Relaxed structures: P6/mmm ZrB2(0001) on Pm-3m HfIr3(111)

3 cells of ZrB2(0001) on 1 of HfIr3(111), with [01-10] along [10-1]; the film is strained by +1.3% and +1.3% in the plane and −0.5% along its normal. The learned potential PET-MAD placed the film on the substrate, for up to three pairs of terminations. DFT then relaxed up to 6 Å on each side of the interface, with the rest of the substrate held and the rest of the film rigid, and the same atoms of each slab alone.

The interface (24 B, 6 Hf, 18 Ir and 12 Zr atoms), relaxed in r2SCAN+rVV10:
60
Lattice="5.5522 0 0 -2.7761 4.8083 0 0 0 40.32" pbc="T T F"
Ir 0.001 1.603 7.384
Hf 2.778 1.599 7.409
Ir -1.388 4.003 7.383
Ir 1.383 3.999 7.383
Ir 1.391 0.806 9.6
Ir 4.162 0.802 9.6
Hf -0.006 3.208 9.586
Ir 2.775 3.201 9.599
Hf 0 0 11.87
Ir 2.776 0 11.87
Ir -1.388 2.404 11.87
Ir 1.388 2.404 11.87
Ir 0.001 1.604 14.134
Hf 2.778 1.602 14.148
Ir -1.38 4.003 14.14
Ir 1.388 4.007 14.134
Ir 1.382 0.796 16.407
Ir 4.182 0.793 16.401
Hf 0.003 3.205 16.431
Ir 2.78 3.216 16.407
Ir 2.786 0.028 18.643
Ir 1.417 2.39 18.645
Ir 4.147 2.385 18.643
Hf -2.763 4.803 18.826
B -0.908 1.616 20.671
B 0.947 1.614 20.674
B -1.812 3.187 20.675
B 1.855 3.186 20.674
B -0.887 4.789 20.675
B 0.925 4.792 20.671
Zr -2.757 4.801 22.346
Zr 2.795 1.596 22.425
Zr 0.02 3.198 22.442
B -0.904 1.592 24.155
B 0.943 1.591 24.155
B -1.835 3.203 24.157
B 1.873 3.202 24.155
B -0.912 4.802 24.157
B 0.949 4.802 24.155
Zr 2.795 1.596 25.909
Zr 0.019 3.199 25.909
Zr -2.757 4.801 25.909
B -0.907 1.596 27.673
B 0.944 1.596 27.673
B -1.832 3.199 27.673
B 1.869 3.199 27.673
B -0.907 4.801 27.673
B 0.944 4.801 27.673
Zr 2.793 1.595 29.416
Zr 0.017 3.197 29.416
Zr -2.759 4.8 29.416
B -0.909 1.593 31.221
B 0.941 1.594 31.22
B -1.835 3.196 31.22
B 1.867 3.196 31.221
B -0.909 4.798 31.221
B 0.941 4.799 31.22
Zr 2.793 1.596 32.911
Zr 0.017 3.199 32.911
Zr -2.759 4.801 32.911

The strained slab of P6/mmm ZrB2(0001) alone (24 B and 12 Zr atoms), relaxed in r2SCAN+rVV10:
36
Lattice="5.5522 0 0 -2.7761 4.8083 0 0 0 25.6" pbc="T T F"
B 3.718 0.025 6.681
B 0.942 1.628 6.681
B 4.625 1.596 6.68
B -1.835 3.231 6.681
B 1.849 3.199 6.68
B -0.928 4.801 6.68
Zr 0.007 0.009 8.306
Zr 2.783 1.612 8.306
Zr 0.007 3.215 8.306
B 1.858 0.009 10.105
B 3.708 0.009 10.105
B -0.918 1.612 10.105
B 0.932 1.612 10.105
B -1.844 3.215 10.105
B 1.858 3.215 10.105
Zr 0.007 0.009 11.869
Zr 2.783 1.612 11.869
Zr 0.007 3.215 11.869
B 1.858 0.009 13.633
B 3.709 0.009 13.633
B -0.918 1.612 13.633
B 0.933 1.612 13.633
B -1.844 3.215 13.633
B 1.858 3.215 13.633
Zr 0.006 0.008 15.376
Zr 2.782 1.611 15.376
Zr 0.006 3.214 15.376
B 1.856 0.006 17.181
B 3.706 0.007 17.18
B -0.92 1.609 17.181
B 0.93 1.61 17.18
B -1.846 3.212 17.18
B 1.856 3.212 17.181
Zr 0.006 0.009 18.871
Zr 2.782 1.612 18.871
Zr 0.006 3.215 18.871

The interface (24 B, 6 Hf, 18 Ir and 12 Zr atoms), relaxed in r2SCAN+rVV10:
60
Lattice="5.5522 0 0 -2.7761 4.8083 0 0 0 40.32" pbc="T T F"
Ir 0.001 1.603 7.214
Hf 2.778 1.599 7.239
Ir -1.388 4.003 7.213
Ir 1.383 3.999 7.213
Ir 1.391 0.806 9.43
Ir 4.162 0.802 9.43
Hf -0.006 3.208 9.416
Ir 2.775 3.201 9.429
Hf 0 0 11.7
Ir 2.776 0 11.7
Ir -1.388 2.404 11.7
Ir 1.388 2.404 11.7
Hf 2.796 1.587 13.928
Ir 0.018 1.599 13.983
Ir -1.363 3.988 13.981
Ir 1.397 3.987 13.982
Ir 1.442 0.792 16.213
Ir 4.175 0.788 16.219
Ir 2.805 3.152 16.211
Hf 0.034 3.178 16.308
Hf -2.727 4.769 18.239
Ir 1.51 2.321 18.645
Ir 0.053 4.764 18.649
Ir -1.344 2.356 18.651
Zr 0.195 3.049 20.923
Zr 2.973 1.445 20.955
Zr -2.557 4.632 21.068
B -0.717 1.439 22.705
B 1.134 1.439 22.706
B -1.639 3.034 22.71
B 2.055 3.036 22.707
B -0.712 4.639 22.71
B 1.13 4.639 22.706
Zr 2.986 1.433 24.478
Zr 0.21 3.036 24.479
Zr -2.566 4.639 24.463
B -0.714 1.433 26.231
B 1.136 1.433 26.231
B -1.64 3.036 26.231
B 2.062 3.036 26.231
B -0.714 4.639 26.231
B 1.136 4.639 26.231
Zr 2.987 1.433 27.995
Zr 0.211 3.036 27.995
Zr -2.565 4.639 27.995
B -0.715 1.432 29.745
B 1.136 1.432 29.745
B -1.64 3.035 29.745
B 2.061 3.035 29.745
B -0.715 4.638 29.745
B 1.136 4.638 29.745
Zr 2.986 1.431 31.527
Zr 0.21 3.033 31.527
Zr -2.566 4.636 31.527
B -0.715 1.432 33.134
B 1.136 1.429 33.136
B -1.641 3.032 33.136
B 2.061 3.034 33.134
B -0.715 4.637 33.134
B 1.136 4.635 33.136

The strained slab of P6/mmm ZrB2(0001) alone (24 B and 12 Zr atoms), relaxed in r2SCAN+rVV10:
36
Lattice="5.5522 0 0 -2.7761 4.8083 0 0 0 25.6" pbc="T T F"
Zr 3.121 1.322 6.761
Zr 0.345 2.924 6.761
Zr -2.432 4.527 6.761
B -0.582 1.321 8.441
B 1.27 1.323 8.441
B -1.505 2.925 8.441
B 2.195 2.923 8.441
B -0.581 4.527 8.441
B 1.27 4.527 8.441
Zr 3.121 1.321 10.208
Zr 0.345 2.924 10.208
Zr -2.432 4.527 10.208
B -0.581 1.322 11.966
B 1.27 1.322 11.966
B -1.506 2.924 11.966
B 2.195 2.924 11.966
B -0.581 4.527 11.966
B 1.27 4.527 11.966
Zr 3.121 1.322 13.73
Zr 0.345 2.924 13.73
Zr -2.432 4.527 13.73
B -0.582 1.321 15.48
B 1.269 1.321 15.48
B -1.507 2.924 15.48
B 2.195 2.923 15.48
B -0.582 4.526 15.48
B 1.27 4.526 15.48
Zr 3.12 1.319 17.261
Zr 0.343 2.922 17.261
Zr -2.433 4.525 17.261
B -0.581 1.32 18.869
B 1.269 1.317 18.871
B -1.507 2.92 18.871
B 2.195 2.923 18.869
B -0.581 4.526 18.869
B 1.269 4.523 18.871
